Relaxed point defects in Bi3Te2S (P-3m1)

Each is one defect in a periodic cell, named by the atoms that it adds and removes. Nearby atoms may have rearranged, and its site needn't be the most stable one. Unless it was free, the lattice is the bulk crystal's, which may come from another functional.

One interstitial Ca atom (Bi42CaS14Te28, charge +2), loosely relaxed in r2SCAN+rVV10:
85
Lattice="8.6349 7.478 0 10.7936 -3.739 0 -4.3175 0 -24.0447" pbc="T T T"
S 2.153 -1.208 -22.747
S 0.015 2.518 -22.747
S 4.31 2.506 -22.744
S 8.635 2.516 -22.713
S 6.487 -1.377 -22.486
S 13.083 2.603 -22.461
S 6.35 6.322 -22.464
Bi 4.249 0.023 -21.485
Bi 8.695 0.034 -21.47
Bi 0.016 0.08 -21.485
Bi 2.189 3.732 -21.483
Bi 6.455 3.694 -21.462
Bi 10.723 3.816 -21.461
Bi 15.106 3.777 -20.827
Te 6.478 1.245 -19.408
Te 2.17 1.263 -19.416
Te 10.809 1.261 -19.414
Te 8.631 5.014 -19.405
Te 4.178 -2.4 -19.259
Te 8.791 -2.4 -19.266
Te 4.324 4.844 -19.273
Bi 8.635 2.509 -17.388
Bi 6.473 -1.223 -17.289
Bi 12.944 2.5 -17.279
Bi 6.483 6.247 -17.28
Bi 2.087 -1.21 -17.224
Bi 4.352 2.439 -17.225
Bi 0.051 2.577 -17.221
Te 4.312 -0.073 -15.475
Te -0.051 0.04 -15.475
Te 8.635 0.025 -15.539
Te 2.231 3.749 -15.47
Te 6.513 3.71 -15.535
Te 10.763 3.722 -15.54
Te 15.112 3.732 -15.528
Bi 8.625 -2.479 -12.869
Bi 6.48 1.247 -12.871
Bi 2.156 1.259 -12.875
Bi 10.801 1.251 -12.871
Bi 4.335 4.998 -12.881
Bi 8.652 4.995 -12.888
Bi 12.955 4.987 -12.871
Bi 2.163 -1.25 -11.175
Bi 6.465 -1.258 -11.158
Bi 10.785 -1.26 -11.165
Bi 4.317 2.486 -11.175
Bi 8.638 2.49 -11.177
Bi 12.963 2.477 -11.172
Bi 6.494 6.216 -11.176
Te 12.889 -0.012 -8.576
Te 15.17 3.696 -8.57
Te 10.809 3.808 -8.571
Te 0.005 0.007 -8.517
Te 4.354 0.013 -8.507
Te 8.604 0.027 -8.509
Te 6.484 3.711 -8.505
Bi 8.634 -2.51 -6.764
Bi 2.174 1.236 -6.768
Bi 15.067 1.16 -6.824
Bi 10.766 1.296 -6.824
Bi 13.032 4.946 -6.821
Bi 8.645 4.96 -6.759
Bi 6.481 1.225 -6.658
Te 10.794 -1.107 -4.773
Te 6.328 6.138 -4.78
Te 10.941 6.136 -4.787
Te 6.488 -1.279 -4.641
Te 4.307 2.476 -4.631
Te 8.639 2.491 -4.639
Te 12.949 2.473 -4.631
Bi 0.011 -0.04 -3.219
Bi 4.393 -0.079 -2.585
Bi 8.665 0.044 -2.585
Bi 12.928 0.004 -2.561
Bi 6.422 3.698 -2.575
Bi 10.867 3.716 -2.562
Bi 15.098 3.655 -2.561
S 8.77 -2.586 -1.584
S 2.037 1.134 -1.582
S 8.632 5.113 -1.56
S 6.481 1.221 -1.333
S 10.807 1.23 -1.301
S 15.102 1.218 -1.299
S 12.963 4.944 -1.299
Ca 8.635 7.477 -0.001

One interstitial Ca atom (Bi42CaS14Te28), loosely relaxed in r2SCAN+rVV10:
85
Lattice="8.6349 7.478 0 10.7936 -3.739 0 -4.3175 0 -24.0447" pbc="T T T"
Bi 0.032 -0.06 -22.983
S 0.198 2.755 -22.994
S 2.428 -1.411 -22.92
S 6.174 6.124 -22.898
S 6.41 -1.165 -22.781
S 4.415 2.553 -22.811
S 8.54 2.55 -22.787
S 12.952 2.579 -22.844
Bi 2.365 3.928 -21.711
Bi 8.353 0.26 -21.578
Bi 4.298 0.037 -21.539
Bi 10.796 3.777 -21.486
Bi 15.084 3.776 -21.518
Bi 6.424 3.85 -21.476
Ca -0.038 1.968 -20.46
Te 10.812 1.227 -19.45
Te 8.654 5.115 -19.45
Te 4.254 -2.478 -19.441
Te 6.452 1.275 -19.444
Te 4.327 5.021 -19.413
Te 8.262 -2.514 -19.225
Te 2.488 1.26 -19.244
Bi 8.639 2.653 -17.477
Bi 12.926 2.545 -17.368
Bi 2.146 -1.196 -17.326
Bi 6.455 6.252 -17.317
Bi 6.384 -1.162 -17.198
Bi -0.035 2.539 -17.082
Bi 4.348 2.567 -17.133
Te 10.783 3.717 -15.592
Te -0.031 -0.028 -15.504
Te 8.569 0.082 -15.529
Te 15.068 3.732 -15.539
Te 2.168 3.796 -15.46
Te 6.596 3.77 -15.486
Te 4.203 0.046 -15.421
Bi 8.631 -2.484 -12.851
Bi 4.332 4.986 -12.858
Bi 6.48 1.246 -12.826
Bi 10.776 1.246 -12.798
Bi 2.13 1.262 -12.784
Bi 8.676 4.994 -12.795
Bi 12.944 4.992 -12.833
Bi 6.476 -1.277 -11.13
Bi 10.754 -1.265 -11.088
Bi 2.177 -1.25 -11.082
Bi 4.318 2.493 -11.132
Bi 8.615 2.482 -11.1
Bi 12.966 2.472 -11.145
Bi 6.48 6.223 -11.142
Te 4.339 -0.011 -8.461
Te 12.966 -0.044 -8.458
Te -0.002 0.003 -8.422
Te 8.619 -0.002 -8.44
Te 6.499 3.73 -8.419
Te 10.825 3.739 -8.447
Te 15.123 3.712 -8.415
Bi 2.189 1.188 -6.653
Bi 10.811 1.209 -6.704
Bi 8.585 -2.49 -6.617
Bi 6.463 1.216 -6.636
Bi 15.126 1.151 -6.634
Bi 8.703 4.99 -6.64
Bi 12.979 4.972 -6.64
Te 10.843 -1.291 -4.653
Te 6.448 -1.25 -4.602
Te 4.301 2.412 -4.591
Te 8.639 2.446 -4.633
Te 12.935 2.475 -4.635
Te 6.487 6.185 -4.646
Te 10.843 6.192 -4.592
Bi 8.702 -0.068 -2.588
Bi 0.01 -0.046 -2.579
Bi 12.968 -0.01 -2.564
Bi 6.512 3.699 -2.582
Bi 10.788 3.665 -2.553
Bi 15.142 3.671 -2.583
Bi 4.344 -0.037 -2.002
S 8.692 -2.578 -1.352
S 15.11 1.269 -1.353
S 10.796 1.196 -1.309
S 2.004 1.319 -1.252
S 6.717 1.262 -1.299
S 12.957 4.749 -1.266
S 8.581 4.918 -1.344
